Relaxed structures: TaGaF6

In TaGaF6, every Ga atom was replaced by Al or In. Each began in the structure of TaGaF6, and the atoms and the lattice relaxed within its symmetry.

TaGaF6 (Fm-3m), relaxed in PBEsol (VASP):
{"group": "Fm-3m", "cell": {"a": 8.974}, "sites": [["F", "24e", 0, 0, 0.2867], ["Ga", "4a", 0, 0, 0], ["Ta", "4b", 0, 0, 0.5]]}

TaGaF6 (Fm-3m), relaxed in r2SCAN (our DFT code):
{"group": "Fm-3m", "cell": {"a": 9.056}, "sites": [["F", "24e", 0, 0, 0.2894], ["Ga", "4a", 0, 0, 0], ["Ta", "4b", 0, 0, 0.5]]}

TaGaF6 (Fm-3m), relaxed in WC (GPAW):
{"group": "Fm-3m", "cell": {"a": 8.905}, "sites": [["F", "24e", 0, 0, 0.2852], ["Ga", "4a", 0, 0, 0], ["Ta", "4b", 0, 0, 0.5]]}

TaGaF6 (Fm-3m), relaxed in MS-PBEl (VASP):
{"group": "Fm-3m", "cell": {"a": 9.182}, "sites": [["F", "24e", 0, 0, 0.2908], ["Ga", "4a", 0, 0, 0], ["Ta", "4b", 0, 0, 0.5]]}

TaGaF6 (Fm-3m), relaxed in r2SCAN+SOC (our DFT code):
{"group": "Fm-3m", "cell": {"a": 9.053}, "sites": [["F", "24e", 0, 0, 0.2894], ["Ga", "4a", 0, 0, 0], ["Ta", "4b", 0, 0, 0.5]]}

TaGaF6 (Fm-3m), relaxed in r2SCANh (our DFT code):
{"group": "Fm-3m", "cell": {"a": 9.065}, "sites": [["F", "24e", 0, 0, 0.2901], ["Ga", "4a", 0, 0, 0], ["Ta", "4b", 0, 0, 0.5]]}

TaAlF6 (Fm-3m), unstable to distortion according to a learned potential, relaxed in PBEsol (VASP):
{"group": "Fm-3m", "cell": {"a": 8.973}, "sites": [["Al", "4a", 0, 0, 0], ["F", "24e", 0, 0, 0.2865], ["Ta", "4b", 0, 0, 0.5]]}

TaAlF6 (Fm-3m), unstable to distortion according to a learned potential, relaxed in r2SCAN (our DFT code):
{"group": "Fm-3m", "cell": {"a": 9.146}, "sites": [["Al", "4a", 0, 0, 0], ["F", "24e", 0, 0, 0.2914], ["Ta", "4b", 0, 0, 0.5]]}

TaAlF6 (Fm-3m), unstable to distortion according to a learned potential, relaxed in WC (GPAW):
{"group": "Fm-3m", "cell": {"a": 8.95}, "sites": [["Al", "4a", 0, 0, 0], ["F", "24e", 0, 0, 0.2861], ["Ta", "4b", 0, 0, 0.5]]}

TaAlF6 (Fm-3m), unstable to distortion according to a learned potential, relaxed in MS-PBEl (VASP):
{"group": "Fm-3m", "cell": {"a": 9.228}, "sites": [["Al", "4a", 0, 0, 0], ["F", "24e", 0, 0, 0.2918], ["Ta", "4b", 0, 0, 0.5]]}

TaAlF6 (Fm-3m), unstable to distortion according to a learned potential, relaxed in r2SCAN+SOC (our DFT code):
{"group": "Fm-3m", "cell": {"a": 9.144}, "sites": [["Al", "4a", 0, 0, 0], ["F", "24e", 0, 0, 0.2914], ["Ta", "4b", 0, 0, 0.5]]}

TaAlF6 (Fm-3m), unstable to distortion according to a learned potential, relaxed in r2SCANh (our DFT code):
{"group": "Fm-3m", "cell": {"a": 9.148}, "sites": [["Al", "4a", 0, 0, 0], ["F", "24e", 0, 0, 0.292], ["Ta", "4b", 0, 0, 0.5]]}

TaInF6 (Fm-3m), relaxed in HSE06 (our DFT code) (doubtful):
{"group": "Fm-3m", "cell": {"a": 9.485}, "sites": [["F", "24e", 0, 0, 0.2992], ["In", "4a", 0, 0, 0], ["Ta", "4b", 0, 0, 0.5]]}

TaInF6 (Fm-3m), relaxed in PBEsol (VASP):
{"group": "Fm-3m", "cell": {"a": 9.292}, "sites": [["F", "24e", 0, 0, 0.294], ["In", "4a", 0, 0, 0], ["Ta", "4b", 0, 0, 0.5]]}

TaInF6 (Fm-3m), relaxed in WC (GPAW):
{"group": "Fm-3m", "cell": {"a": 9.26}, "sites": [["F", "24e", 0, 0, 0.2934], ["In", "4a", 0, 0, 0], ["Ta", "4b", 0, 0, 0.5]]}

TaInF6 (Fm-3m), relaxed in MS-PBEl (VASP):
{"group": "Fm-3m", "cell": {"a": 9.537}, "sites": [["F", "24e", 0, 0, 0.2986], ["In", "4a", 0, 0, 0], ["Ta", "4b", 0, 0, 0.5]]}

TaInF6 (Fm-3m), relaxed in r2SCAN+SOC (our DFT code):
{"group": "Fm-3m", "cell": {"a": 9.366}, "sites": [["F", "24e", 0, 0, 0.2964], ["In", "4a", 0, 0, 0], ["Ta", "4b", 0, 0, 0.5]]}

TaInF6 (Fm-3m), relaxed in r2SCANh (our DFT code):
{"group": "Fm-3m", "cell": {"a": 9.376}, "sites": [["F", "24e", 0, 0, 0.2971], ["In", "4a", 0, 0, 0], ["Ta", "4b", 0, 0, 0.5]]}
